Relaxed structures from a DFT study of the hcp Ru(0001) / 7 B atoms per nm² / hcp Ru(0001) junction

They can include metastable forms and reference structures, such as a clean host or a free molecule. Learned potentials proposed many of the starting structures, and made any amorphous part.

The stack (B4Ru88), relaxed in r2SCAN under constraints:
92
Lattice="8.1127 0 0 -4.0563 7.0258 0 0 0 33" pbc="T T F"
Ru 0 1.561 6.5
Ru 2.704 1.561 6.5
Ru 5.408 1.561 6.5
Ru -1.352 3.903 6.5
Ru 1.352 3.903 6.5
Ru 4.056 3.903 6.5
Ru -2.704 6.245 6.5
Ru 0 6.245 6.5
Ru 2.704 6.245 6.5
Ru 0 0 8.631
Ru 2.704 0 8.631
Ru 5.408 0 8.631
Ru -1.352 2.342 8.631
Ru 1.352 2.342 8.631
Ru 4.056 2.342 8.631
Ru -2.704 4.684 8.631
Ru 0 4.684 8.631
Ru 2.704 4.684 8.631
Ru 2.705 1.558 10.74
Ru 5.408 1.562 10.748
Ru 4.054 3.905 10.747
Ru 0.004 1.563 10.762
Ru -1.349 3.907 10.756
Ru 1.353 3.905 10.755
Ru -2.703 6.242 10.773
Ru -0.001 6.241 10.759
Ru 2.702 6.24 10.766
Ru 2.697 0.007 12.889
Ru 5.412 0.008 12.88
Ru 8.109 0.001 12.865
Ru -1.336 2.342 12.855
Ru 1.361 2.335 12.889
Ru 4.052 2.349 12.852
Ru -0.001 4.669 12.902
Ru 2.706 4.686 12.894
Ru 5.402 4.675 12.891
Ru 2.66 1.547 14.98
Ru 5.422 1.608 14.959
Ru 4.039 3.947 14.986
Ru -0.046 6.205 15.019
Ru 0.015 1.56 15.06
Ru -1.333 3.902 15.078
Ru 1.335 3.903 15.065
Ru -2.714 6.24 15.059
Ru 2.695 6.251 15.056
B 4.793 0.426 16.56
Ru 1.346 0.761 17.223
Ru 6.79 0.787 17.236
Ru 4.064 2.386 17.163
Ru 0.033 3.093 17.232
B 2.323 3.576 17.228
Ru -1.397 5.431 17.225
Ru 1.353 5.479 17.244
Ru 4.04 5.455 17.23
B 5.941 3.351 17.337
B 3.442 0.395 17.736
Ru 1.371 3.893 19.348
Ru 0.006 1.556 19.367
Ru 2.718 1.579 19.395
Ru 5.382 1.581 19.389
Ru -1.351 3.884 19.358
Ru 4.057 3.868 19.392
Ru -2.717 6.229 19.365
Ru -0.018 6.217 19.394
Ru 2.699 6.25 19.365
Ru 1.344 0.774 21.527
Ru 4.061 0.773 21.496
Ru 6.769 0.774 21.521
Ru 0.007 3.112 21.518
Ru 2.706 3.135 21.504
Ru 5.415 3.122 21.486
Ru -1.361 5.462 21.52
Ru 1.367 5.461 21.524
Ru 4.059 5.475 21.527
Ru 0.002 1.561 23.63
Ru 2.707 1.561 23.63
Ru 5.411 1.561 23.63
Ru -1.35 3.903 23.63
Ru 1.354 3.903 23.63
Ru 4.059 3.903 23.63
Ru -2.702 6.245 23.63
Ru 0.002 6.245 23.63
Ru 2.707 6.245 23.63
Ru 1.354 0.78 25.761
Ru 4.059 0.78 25.761
Ru 6.763 0.78 25.761
Ru 0.002 3.122 25.761
Ru 2.707 3.122 25.761
Ru 5.411 3.122 25.761
Ru -1.35 5.464 25.761
Ru 1.354 5.464 25.761
Ru 4.059 5.464 25.761

The stack (B4Ru88), relaxed in r2SCAN under constraints:
92
Lattice="8.1127 0 0 -4.0563 7.0258 0 0 0 33" pbc="T T F"
Ru 0 1.561 6.5
Ru 2.704 1.561 6.5
Ru 5.408 1.561 6.5
Ru -1.352 3.903 6.5
Ru 1.352 3.903 6.5
Ru 4.056 3.903 6.5
Ru -2.704 6.245 6.5
Ru 0 6.245 6.5
Ru 2.704 6.245 6.5
Ru 0 0 8.631
Ru 2.704 0 8.631
Ru 5.408 0 8.631
Ru -1.352 2.342 8.631
Ru 1.352 2.342 8.631
Ru 4.056 2.342 8.631
Ru -2.704 4.684 8.631
Ru 0 4.684 8.631
Ru 2.704 4.684 8.631
Ru 2.709 1.557 10.739
Ru 5.391 1.551 10.741
Ru -1.37 3.913 10.723
Ru 4.065 3.894 10.739
Ru -2.694 6.24 10.738
Ru -0.001 6.263 10.74
Ru 0.002 1.56 10.755
Ru 1.352 3.9 10.756
Ru 2.7 6.247 10.758
Ru -1.363 2.385 12.847
Ru 1.334 2.351 12.839
Ru -0.045 4.673 12.848
Ru 2.688 0.007 12.917
Ru 5.408 0.001 12.913
Ru 4.044 2.352 12.918
Ru -2.7 4.681 12.894
Ru 2.72 4.692 12.887
Ru 4.056 7.009 12.887
B 7.353 1.197 14.477
B 1.286 4.742 14.474
Ru 2.692 1.569 15.065
Ru 5.367 1.557 15.096
Ru 0.007 3.119 15.077
Ru 4.145 3.878 15.086
Ru -2.638 6.181 15.086
Ru 2.701 6.245 15.099
Ru -0.019 6.282 15.097
B 0.631 1.069 15.574
B 2.094 3.607 15.574
Ru 4.091 2.336 17.233
Ru -2.637 4.648 17.235
Ru -1.328 7.004 17.232
Ru 1.375 7.016 17.234
Ru -1.298 2.34 17.267
Ru 1.369 2.335 17.259
Ru 0.029 4.642 17.268
Ru 2.766 4.682 17.289
Ru -4.023 6.977 17.288
Ru -1.317 3.883 19.348
Ru 0.023 1.534 19.388
Ru 2.746 1.537 19.402
Ru 5.428 1.537 19.389
Ru 1.387 3.897 19.387
Ru 4.103 3.883 19.386
Ru -2.664 6.215 19.385
Ru 0.031 6.24 19.387
Ru 2.717 6.238 19.416
Ru -1.319 2.327 21.519
Ru 1.381 2.326 21.511
Ru 4.093 2.326 21.52
Ru -2.665 4.663 21.534
Ru 0.031 4.665 21.52
Ru 2.741 4.665 21.534
Ru -4.02 7.005 21.534
Ru -1.32 7.004 21.52
Ru 1.382 7.009 21.524
Ru 0.036 1.541 23.646
Ru 2.74 1.541 23.646
Ru 5.444 1.541 23.646
Ru -1.316 3.883 23.646
Ru 1.388 3.883 23.646
Ru 4.092 3.883 23.646
Ru -2.669 6.225 23.646
Ru 0.036 6.225 23.646
Ru 2.74 6.225 23.646
Ru -1.316 2.322 25.777
Ru 1.388 2.322 25.777
Ru 4.092 2.322 25.777
Ru -2.669 4.664 25.777
Ru 0.036 4.664 25.777
Ru 2.74 4.664 25.777
Ru -4.021 7.006 25.777
Ru -1.316 7.006 25.777
Ru 1.388 7.006 25.777

The stack (B4Ru89), relaxed in r2SCAN under constraints:
93
Lattice="8.1127 0 0 -4.0563 7.0258 0 0 0 33" pbc="T T F"
Ru 0 1.561 6.5
Ru 2.704 1.561 6.5
Ru 5.408 1.561 6.5
Ru -1.352 3.903 6.5
Ru 1.352 3.903 6.5
Ru 4.056 3.903 6.5
Ru -2.704 6.245 6.5
Ru 0 6.245 6.5
Ru 2.704 6.245 6.5
Ru 0 0 8.631
Ru 2.704 0 8.631
Ru 5.408 0 8.631
Ru -1.352 2.342 8.631
Ru 1.352 2.342 8.631
Ru 4.056 2.342 8.631
Ru -2.704 4.684 8.631
Ru 0 4.684 8.631
Ru 2.704 4.684 8.631
Ru -1.352 3.902 10.75
Ru 1.356 3.897 10.748
Ru 4.053 3.897 10.748
Ru -2.703 6.245 10.746
Ru -0.001 6.245 10.746
Ru 2.704 6.244 10.749
Ru 0.003 1.566 10.763
Ru 2.704 1.561 10.755
Ru 5.405 1.566 10.763
Ru -0.001 0.007 12.878
Ru 2.704 0.006 12.902
Ru 5.41 0.007 12.878
Ru 1.369 2.342 12.914
Ru 4.039 2.342 12.914
Ru -1.352 2.353 12.908
Ru 0.007 4.662 12.874
Ru 2.704 4.667 12.874
Ru 5.401 4.662 12.875
Ru -2.705 6.209 14.942
Ru 0.001 6.209 14.942
Ru 0.038 1.604 15.04
Ru 5.371 1.604 15.04
Ru -1.352 3.91 15.016
Ru 2.704 6.221 14.985
Ru 2.704 1.547 15.096
Ru 1.371 3.925 15.07
Ru 4.038 3.925 15.07
B 6.761 0.669 16.387
B -1.352 6.417 16.598
Ru -1.352 2.575 17.247
Ru -2.698 4.704 17.22
Ru -0.006 4.704 17.221
Ru 2.705 4.769 17.24
Ru 0.472 0.03 17.251
Ru 4.938 0.03 17.251
Ru 1.395 2.499 17.266
Ru 4.014 2.499 17.266
B 2.705 0.599 17.802
B 6.761 0.689 18.108
Ru 1.356 4.011 19.427
Ru 4.053 4.011 19.427
Ru 0.031 1.662 19.459
Ru 2.705 1.726 19.508
Ru 5.378 1.662 19.459
Ru -1.352 4.001 19.461
Ru -2.653 6.325 19.522
Ru -0.05 6.325 19.522
Ru 2.705 6.277 19.512
Ru 0.018 0.084 21.605
Ru 2.705 0.103 21.616
Ru 5.391 0.084 21.605
Ru -1.352 2.429 21.598
Ru 1.339 2.448 21.637
Ru 4.071 2.448 21.637
Ru -2.703 4.763 21.612
Ru 0 4.763 21.612
Ru 2.705 4.755 21.639
Ru 0 1.648 23.734
Ru 2.705 1.648 23.734
Ru 5.409 1.648 23.734
Ru -1.352 3.99 23.734
Ru 1.353 3.99 23.734
Ru 4.057 3.99 23.734
Ru -2.704 6.332 23.734
Ru 0 6.332 23.734
Ru 2.705 6.332 23.734
Ru 0 0.087 25.865
Ru 2.705 0.087 25.865
Ru 5.409 0.087 25.865
Ru -1.352 2.429 25.865
Ru 1.353 2.429 25.865
Ru 4.057 2.429 25.865
Ru -2.704 4.771 25.865
Ru 0 4.771 25.865
Ru 2.705 4.771 25.865

The stack (B4Ru87), relaxed in r2SCAN under constraints:
91
Lattice="8.1127 0 0 -4.0563 7.0258 0 0 0 33" pbc="T T F"
Ru 0 1.561 6.5
Ru 2.704 1.561 6.5
Ru 5.408 1.561 6.5
Ru -1.352 3.903 6.5
Ru 1.352 3.903 6.5
Ru 4.056 3.903 6.5
Ru -2.704 6.245 6.5
Ru 0 6.245 6.5
Ru 2.704 6.245 6.5
Ru 0 0 8.631
Ru 2.704 0 8.631
Ru 5.408 0 8.631
Ru -1.352 2.342 8.631
Ru 1.352 2.342 8.631
Ru 4.056 2.342 8.631
Ru -2.704 4.684 8.631
Ru 0 4.684 8.631
Ru 2.704 4.684 8.631
Ru 2.71 1.556 10.73
Ru 5.405 1.565 10.739
Ru 4.059 3.898 10.745
Ru -2.687 6.232 10.735
Ru 0.004 6.246 10.734
Ru 2.69 6.248 10.728
Ru -0.007 1.557 10.755
Ru -1.346 3.904 10.778
Ru 1.354 3.902 10.77
Ru -4.038 7.01 12.848
Ru 5.409 0.034 12.879
Ru 1.314 2.328 12.853
Ru -1.325 2.368 12.883
Ru 4.019 2.357 12.882
Ru 0.026 4.634 12.936
Ru -2.686 4.662 12.912
Ru 2.693 4.72 12.88
Ru -1.34 7.018 12.864
B 0.32 1.008 14.728
B 1.526 4.621 14.776
Ru 2.646 1.588 15.035
Ru 5.343 1.629 15.012
Ru 3.983 3.942 15.007
Ru -2.641 6.217 15.007
Ru 0.034 6.31 15.02
Ru 2.719 6.405 15.004
Ru 0.088 3.045 15.135
B -1.977 3.871 15.08
B 1.988 3.313 16.076
Ru 2.735 0.047 17.15
Ru 5.393 0.138 17.15
Ru 0.033 0.259 17.054
Ru -2.736 4.796 17.134
Ru 3.987 2.466 17.162
Ru 6.636 2.542 17.177
Ru -0.019 4.767 17.181
Ru 2.724 4.886 17.168
Ru -0.02 1.745 19.234
Ru -2.746 6.418 19.242
Ru 2.639 1.711 19.275
Ru 5.355 1.71 19.285
Ru 1.33 4.047 19.271
Ru -1.392 4.067 19.264
Ru 4.014 4.067 19.28
Ru -0.022 6.406 19.297
Ru 2.685 6.439 19.271
Ru -0.032 0.178 21.406
Ru 2.663 0.163 21.398
Ru 5.375 0.161 21.4
Ru -1.388 2.508 21.401
Ru 1.311 2.508 21.373
Ru 4.013 2.502 21.397
Ru -0.033 4.842 21.405
Ru -2.742 4.853 21.402
Ru 2.67 4.854 21.41
Ru -0.036 1.726 23.52
Ru 2.668 1.726 23.52
Ru 5.373 1.726 23.52
Ru -1.388 4.068 23.52
Ru 1.316 4.068 23.52
Ru 4.02 4.068 23.52
Ru -2.74 6.41 23.52
Ru -0.036 6.41 23.52
Ru 2.668 6.41 23.52
Ru -0.036 0.164 25.651
Ru 2.668 0.164 25.651
Ru 5.373 0.164 25.651
Ru -1.388 2.506 25.651
Ru 1.316 2.506 25.651
Ru 4.02 2.506 25.651
Ru -2.74 4.848 25.651
Ru -0.036 4.848 25.651
Ru 2.668 4.848 25.651

One of the parted halves (BRu45), relaxed in r2SCAN with the first 18 atoms held:
46
Lattice="8.1127 0 0 -4.0563 7.0258 0 0 0 33" pbc="T T F"
Ru 0 1.561 6.5
Ru 2.704 1.561 6.5
Ru 5.408 1.561 6.5
Ru -1.352 3.903 6.5
Ru 1.352 3.903 6.5
Ru 4.056 3.903 6.5
Ru -2.704 6.245 6.5
Ru 0 6.245 6.5
Ru 2.704 6.245 6.5
Ru 0 0 8.631
Ru 2.704 0 8.631
Ru 5.408 0 8.631
Ru -1.352 2.342 8.631
Ru 1.352 2.342 8.631
Ru 4.056 2.342 8.631
Ru -2.704 4.684 8.631
Ru 0 4.684 8.631
Ru 2.704 4.684 8.631
Ru 2.703 1.558 10.744
Ru 5.41 1.558 10.744
Ru 4.056 3.902 10.743
Ru 0 1.561 10.767
Ru -1.354 3.9 10.765
Ru 1.354 3.9 10.765
Ru -2.701 6.241 10.766
Ru 0 6.245 10.764
Ru 2.701 6.241 10.766
Ru 2.706 0.009 12.904
Ru 5.407 0.008 12.904
Ru 1.361 2.339 12.903
Ru 4.056 2.343 12.916
Ru 6.751 2.338 12.903
Ru 0 4.683 12.905
Ru 2.712 4.676 12.904
Ru 5.4 4.676 12.904
Ru -4.056 7.025 12.913
Ru 0 1.648 15.012
Ru 2.738 1.579 14.959
Ru 5.374 1.579 14.959
Ru -1.358 3.898 14.961
Ru 1.358 3.898 14.96
Ru 4.056 3.863 14.961
Ru -2.626 6.198 15.012
Ru 0 6.247 14.961
Ru 2.626 6.199 15.012
B 4.056 7.024 16.147

One of the parted halves (B3Ru45), relaxed in r2SCAN with the first 18 atoms held:
48
Lattice="8.1127 0 0 -4.0563 7.0258 0 0 0 33" pbc="T T F"
Ru -0.001 0.007 23.945
Ru 2.703 0.007 23.945
Ru 5.407 0.007 23.945
Ru -1.353 2.349 23.945
Ru 1.351 2.349 23.945
Ru 4.055 2.349 23.945
Ru -2.705 4.691 23.945
Ru -0.001 4.691 23.945
Ru 2.703 4.691 23.945
Ru 1.351 0.788 26.076
Ru 4.055 0.788 26.076
Ru 6.76 0.788 26.076
Ru -0.001 3.13 26.076
Ru 2.703 3.13 26.076
Ru 5.407 3.13 26.076
Ru -1.353 5.472 26.076
Ru 1.351 5.472 26.076
Ru 4.055 5.472 26.076
B 0.032 6.276 16.179
B 5.511 0.069 16.291
B 5.395 4.685 16.396
Ru 3.972 0.889 17.53
Ru 1.392 5.354 17.531
Ru -1.275 5.516 17.478
Ru 1.328 0.839 17.621
Ru 6.856 0.845 17.552
Ru 0.031 3.086 17.624
Ru 2.667 3.113 17.619
Ru 5.421 3.076 17.583
Ru 4.014 5.512 17.582
Ru 0.008 0.012 19.682
Ru 2.708 0.013 19.651
Ru 5.417 0.014 19.702
Ru -1.346 2.357 19.683
Ru 1.355 2.351 19.668
Ru 4.059 2.357 19.68
Ru 0.005 4.694 19.653
Ru 2.711 4.692 19.681
Ru 5.387 4.681 19.69
Ru 1.356 0.788 21.83
Ru 4.053 0.789 21.803
Ru 6.762 0.79 21.812
Ru 0 3.136 21.829
Ru 2.704 3.132 21.828
Ru 5.409 3.13 21.838
Ru -1.353 5.474 21.807
Ru 1.35 5.471 21.805
Ru 4.055 5.475 21.839

One of the parted halves (B2Ru45), relaxed in r2SCAN with the first 18 atoms held:
47
Lattice="8.1127 0 0 -4.0563 7.0258 0 0 0 33" pbc="T T F"
Ru 0 1.561 6.5
Ru 2.704 1.561 6.5
Ru 5.408 1.561 6.5
Ru -1.352 3.903 6.5
Ru 1.352 3.903 6.5
Ru 4.056 3.903 6.5
Ru -2.704 6.245 6.5
Ru 0 6.245 6.5
Ru 2.704 6.245 6.5
Ru 0 0 8.631
Ru 2.704 0 8.631
Ru 5.408 0 8.631
Ru -1.352 2.342 8.631
Ru 1.352 2.342 8.631
Ru 4.056 2.342 8.631
Ru -2.704 4.684 8.631
Ru 0 4.684 8.631
Ru 2.704 4.684 8.631
Ru 1.353 3.899 10.732
Ru 0 6.245 10.732
Ru -0.001 1.558 10.765
Ru 2.703 1.56 10.762
Ru 5.409 1.56 10.77
Ru -1.352 3.901 10.762
Ru 4.057 3.902 10.769
Ru -2.706 6.244 10.765
Ru 2.707 6.245 10.77
Ru 0.002 0 12.908
Ru 4.05 2.337 12.886
Ru 6.758 2.342 12.922
Ru 1.353 2.352 12.911
Ru 0.016 4.692 12.863
Ru 2.692 4.677 12.898
Ru 5.408 4.68 12.919
Ru -1.342 7.02 12.909
Ru 1.34 7.018 12.899
Ru 1.308 3.915 14.946
Ru -0.008 6.197 14.946
Ru 2.628 1.516 15.025
Ru 5.488 1.465 15.041
Ru 0.03 1.552 14.966
Ru -1.355 3.904 15.045
Ru 4.018 4.016 15.039
Ru 2.697 6.24 14.956
Ru -2.696 6.27 14.963
B 3.997 2.306 16.268
B 5.442 3.136 16.349

One of the parted halves (B2Ru45), relaxed in r2SCAN with the first 18 atoms held:
47
Lattice="8.1127 0 0 -4.0563 7.0258 0 0 0 33" pbc="T T F"
Ru -0.001 0.007 23.945
Ru 2.703 0.007 23.945
Ru 5.407 0.007 23.945
Ru -1.353 2.349 23.945
Ru 1.351 2.349 23.945
Ru 4.055 2.349 23.945
Ru -2.705 4.691 23.945
Ru -0.001 4.691 23.945
Ru 2.703 4.691 23.945
Ru 1.351 0.788 26.076
Ru 4.055 0.788 26.076
Ru 6.76 0.788 26.076
Ru -0.001 3.13 26.076
Ru 2.703 3.13 26.076
Ru 5.407 3.13 26.076
Ru -1.353 5.472 26.076
Ru 1.351 5.472 26.076
Ru 4.055 5.472 26.076
B 5.408 0.009 16.428
B -2.704 4.694 16.402
Ru 1.352 0.828 17.619
Ru 3.972 0.839 17.564
Ru 6.842 0.838 17.563
Ru 0.032 3.114 17.621
Ru 2.67 3.114 17.621
Ru 5.407 3.075 17.565
Ru 1.352 5.379 17.563
Ru -1.303 5.502 17.567
Ru 4.006 5.503 17.567
Ru -2.705 4.692 19.621
Ru 0.007 0.01 19.68
Ru 2.695 0.01 19.68
Ru 5.407 0.008 19.684
Ru 1.351 2.35 19.667
Ru -1.349 2.357 19.681
Ru 4.051 2.357 19.68
Ru -0.004 4.685 19.682
Ru 2.707 4.685 19.682
Ru 1.351 0.783 21.831
Ru 4.05 0.792 21.808
Ru 6.765 0.793 21.808
Ru -0.007 3.135 21.831
Ru 2.71 3.135 21.831
Ru 5.407 3.131 21.825
Ru -1.352 5.475 21.826
Ru 1.351 5.467 21.808
Ru 4.054 5.475 21.826

One of the parted halves (B3Ru45), relaxed in r2SCAN with the first 18 atoms held:
48
Lattice="8.1127 0 0 -4.0563 7.0258 0 0 0 33" pbc="T T F"
Ru 0 1.561 6.5
Ru 2.704 1.561 6.5
Ru 5.408 1.561 6.5
Ru -1.352 3.903 6.5
Ru 1.352 3.903 6.5
Ru 4.056 3.903 6.5
Ru -2.704 6.245 6.5
Ru 0 6.245 6.5
Ru 2.704 6.245 6.5
Ru 0 0 8.631
Ru 2.704 0 8.631
Ru 5.408 0 8.631
Ru -1.352 2.342 8.631
Ru 1.352 2.342 8.631
Ru 4.056 2.342 8.631
Ru -2.704 4.684 8.631
Ru 0 4.684 8.631
Ru 2.704 4.684 8.631
Ru 1.358 3.895 10.735
Ru -0.003 6.252 10.735
Ru -0.001 1.561 10.769
Ru 2.705 1.559 10.751
Ru 5.409 1.562 10.751
Ru -1.357 3.898 10.763
Ru 4.059 3.901 10.751
Ru -2.702 6.242 10.769
Ru 2.706 6.243 10.77
Ru 1.354 2.345 12.899
Ru 4.049 2.336 12.93
Ru 6.759 2.339 12.916
Ru 0.02 4.692 12.859
Ru 2.692 4.669 12.885
Ru 5.409 4.68 12.916
Ru -1.346 7.023 12.898
Ru 1.339 7.017 12.883
Ru 4.057 7.023 12.898
Ru 1.312 3.916 14.946
Ru -0.004 6.196 14.945
Ru 2.662 1.532 15.023
Ru 5.45 1.482 15.016
Ru 0.027 1.644 15.027
Ru -1.349 3.906 15.043
Ru 4.016 3.973 15.017
Ru -2.618 6.222 15.022
Ru 2.611 6.187 15.002
B 4.04 7.014 16.149
B 4.012 2.313 16.292
B 5.456 3.137 16.352

One of the parted halves (BRu45), relaxed in r2SCAN with the first 18 atoms held:
46
Lattice="8.1127 0 0 -4.0563 7.0258 0 0 0 33" pbc="T T F"
Ru -0.001 0.007 23.945
Ru 2.703 0.007 23.945
Ru 5.407 0.007 23.945
Ru -1.353 2.349 23.945
Ru 1.351 2.349 23.945
Ru 4.055 2.349 23.945
Ru -2.705 4.691 23.945
Ru -0.001 4.691 23.945
Ru 2.703 4.691 23.945
Ru 1.351 0.788 26.076
Ru 4.055 0.788 26.076
Ru 6.76 0.788 26.076
Ru -0.001 3.13 26.076
Ru 2.703 3.13 26.076
Ru 5.407 3.13 26.076
Ru -1.353 5.472 26.076
Ru 1.351 5.472 26.076
Ru 4.055 5.472 26.076
B -2.705 4.693 16.429
Ru 1.351 0.827 17.616
Ru 4.05 0.793 17.616
Ru 6.765 0.793 17.616
Ru 5.407 3.042 17.564
Ru 0.033 3.112 17.618
Ru 2.67 3.112 17.617
Ru -1.274 5.519 17.563
Ru 1.351 5.469 17.615
Ru 3.976 5.519 17.563
Ru 0.007 0.014 19.672
Ru 2.695 0.014 19.672
Ru 5.408 0.008 19.672
Ru 1.351 2.348 19.66
Ru -1.344 2.353 19.673
Ru 4.047 2.353 19.673
Ru -2.705 4.692 19.664
Ru 0 4.683 19.672
Ru 2.702 4.683 19.672
Ru 1.351 0.789 21.833
Ru 4.054 0.791 21.811
Ru 6.761 0.791 21.811
Ru -0.002 3.134 21.832
Ru 2.705 3.134 21.832
Ru 5.408 3.13 21.81
Ru -1.35 5.476 21.81
Ru 1.351 5.471 21.812
Ru 4.053 5.476 21.81

One of the parted halves (B3Ru45), relaxed in r2SCAN with the first 18 atoms held:
48
Lattice="8.1127 0 0 -4.0563 7.0258 0 0 0 33" pbc="T T F"
Ru 0 1.561 6.5
Ru 2.704 1.561 6.5
Ru 5.408 1.561 6.5
Ru -1.352 3.903 6.5
Ru 1.352 3.903 6.5
Ru 4.056 3.903 6.5
Ru -2.704 6.245 6.5
Ru 0 6.245 6.5
Ru 2.704 6.245 6.5
Ru 0 0 8.631
Ru 2.704 0 8.631
Ru 5.408 0 8.631
Ru -1.352 2.342 8.631
Ru 1.352 2.342 8.631
Ru 4.056 2.342 8.631
Ru -2.704 4.684 8.631
Ru 0 4.684 8.631
Ru 2.704 4.684 8.631
Ru -1.349 3.904 10.747
Ru -2.701 6.243 10.723
Ru 0 6.241 10.748
Ru 0 1.558 10.764
Ru 2.707 1.559 10.756
Ru 5.409 1.56 10.764
Ru 1.351 3.903 10.767
Ru 4.059 3.902 10.755
Ru 2.707 6.246 10.764
Ru 5.402 0.001 12.898
Ru -1.355 2.347 12.9
Ru 1.347 2.343 12.896
Ru 4.056 2.341 12.908
Ru -2.696 4.693 12.906
Ru -0.002 4.684 12.908
Ru 2.7 4.686 12.895
Ru -4.04 7.016 12.906
Ru -1.357 7.013 12.906
Ru -0.06 1.507 15.014
Ru 2.8 1.503 15.037
Ru 5.455 1.533 14.966
Ru 4.154 3.847 15.035
Ru -1.375 3.921 14.956
Ru -2.661 6.219 14.951
Ru -0.029 6.254 14.954
Ru 2.72 6.323 15.011
Ru 1.28 3.946 15.067
B 1.311 2.208 16.294
B 2.806 4.786 16.294
B 2.706 3.121 16.474

One of the parted halves (BRu45), relaxed in r2SCAN with the first 18 atoms held:
46
Lattice="8.1127 0 0 -4.0563 7.0258 0 0 0 33" pbc="T T F"
Ru -0.001 0.007 23.945
Ru 2.703 0.007 23.945
Ru 5.407 0.007 23.945
Ru -1.353 2.349 23.945
Ru 1.351 2.349 23.945
Ru 4.055 2.349 23.945
Ru -2.705 4.691 23.945
Ru -0.001 4.691 23.945
Ru 2.703 4.691 23.945
Ru 1.351 0.788 26.076
Ru 4.055 0.788 26.076
Ru 6.76 0.788 26.076
Ru -0.001 3.13 26.076
Ru 2.703 3.13 26.076
Ru 5.407 3.13 26.076
Ru -1.353 5.472 26.076
Ru 1.351 5.472 26.076
Ru 4.055 5.472 26.076
B 0 0.01 16.43
Ru 1.432 0.836 17.563
Ru 4.056 0.786 17.615
Ru 6.68 0.836 17.563
Ru 2.698 3.135 17.616
Ru 5.413 3.135 17.616
Ru 0 3.17 17.616
Ru 4.056 5.383 17.564
Ru -1.319 5.454 17.617
Ru 1.318 5.454 17.618
Ru -0.001 0.008 19.665
Ru 4.056 2.35 19.671
Ru -1.345 2.356 19.672
Ru 1.344 2.356 19.672
Ru -2.696 4.695 19.673
Ru -0.001 4.69 19.66
Ru 2.695 4.695 19.673
Ru -1.352 7.025 19.672
Ru 1.35 7.025 19.672
Ru 1.354 0.792 21.81
Ru 4.056 0.788 21.812
Ru 6.757 0.792 21.81
Ru -0.001 3.131 21.833
Ru 2.702 3.133 21.811
Ru 5.409 3.133 21.811
Ru -1.354 5.475 21.832
Ru 1.353 5.475 21.832
Ru 4.056 5.472 21.81

One of the parted halves (B4Ru45), relaxed in r2SCAN with the first 18 atoms held:
49
Lattice="8.1127 0 0 -4.0563 7.0258 0 0 0 33" pbc="T T F"
Ru 0 1.561 6.5
Ru 2.704 1.561 6.5
Ru 5.408 1.561 6.5
Ru -1.352 3.903 6.5
Ru 1.352 3.903 6.5
Ru 4.056 3.903 6.5
Ru -2.704 6.245 6.5
Ru 0 6.245 6.5
Ru 2.704 6.245 6.5
Ru 0 0 8.631
Ru 2.704 0 8.631
Ru 5.408 0 8.631
Ru -1.352 2.342 8.631
Ru 1.352 2.342 8.631
Ru 4.056 2.342 8.631
Ru -2.704 4.684 8.631
Ru 0 4.684 8.631
Ru 2.704 4.684 8.631
Ru 2.708 1.561 10.738
Ru -1.344 3.903 10.746
Ru -2.702 6.249 10.728
Ru 0.003 1.557 10.752
Ru 5.406 1.565 10.767
Ru 1.355 3.904 10.753
Ru 4.055 3.902 10.758
Ru 0.001 6.241 10.752
Ru 2.709 6.247 10.77
Ru 0.018 0 12.892
Ru 5.399 0.01 12.898
Ru 1.347 2.339 12.929
Ru 4.051 2.339 12.91
Ru -1.346 2.354 12.877
Ru -2.691 4.698 12.899
Ru 0.008 4.677 12.89
Ru 2.703 4.688 12.898
Ru -1.357 7.014 12.894
Ru -1.367 3.926 14.949
Ru -0.033 1.535 15.01
Ru 2.743 1.529 15.025
Ru 5.447 1.626 15.018
Ru 4.144 3.853 15.024
Ru -2.663 6.223 14.953
Ru -0.084 6.203 15.006
Ru 1.296 3.926 15.05
Ru 2.762 6.265 15.064
B 5.361 0.019 16.2
B 1.296 2.225 16.334
B 2.839 4.748 16.36
B 2.692 3.115 16.524

One of the parted halves (Ru45), relaxed in r2SCAN with the first 18 atoms held:
45
Lattice="8.1127 0 0 -4.0563 7.0258 0 0 0 33" pbc="T T F"
Ru -0.001 0.007 23.945
Ru 2.703 0.007 23.945
Ru 5.407 0.007 23.945
Ru -1.353 2.349 23.945
Ru 1.351 2.349 23.945
Ru 4.055 2.349 23.945
Ru -2.705 4.691 23.945
Ru -0.001 4.691 23.945
Ru 2.703 4.691 23.945
Ru 1.351 0.788 26.076
Ru 4.055 0.788 26.076
Ru 6.76 0.788 26.076
Ru -0.001 3.13 26.076
Ru 2.703 3.13 26.076
Ru 5.407 3.13 26.076
Ru -1.353 5.472 26.076
Ru 1.351 5.472 26.076
Ru 4.055 5.472 26.076
Ru 1.351 0.789 17.615
Ru 4.056 0.789 17.616
Ru 6.759 0.789 17.616
Ru -0.001 3.131 17.615
Ru 2.703 3.131 17.616
Ru 5.407 3.131 17.616
Ru -1.353 5.473 17.616
Ru 1.351 5.473 17.616
Ru 4.055 5.473 17.616
Ru -0.001 0.008 19.667
Ru 2.703 0.008 19.668
Ru 5.407 0.008 19.668
Ru -1.353 2.35 19.668
Ru 1.351 2.35 19.668
Ru 4.055 2.35 19.667
Ru -2.705 4.692 19.668
Ru -0.001 4.691 19.667
Ru 2.703 4.692 19.668
Ru 1.351 0.791 21.814
Ru 4.055 0.791 21.815
Ru 6.76 0.791 21.814
Ru -0.001 3.133 21.814
Ru 2.703 3.133 21.815
Ru 5.407 3.133 21.815
Ru -1.353 5.475 21.815
Ru 1.351 5.475 21.815
Ru 4.055 5.474 21.815
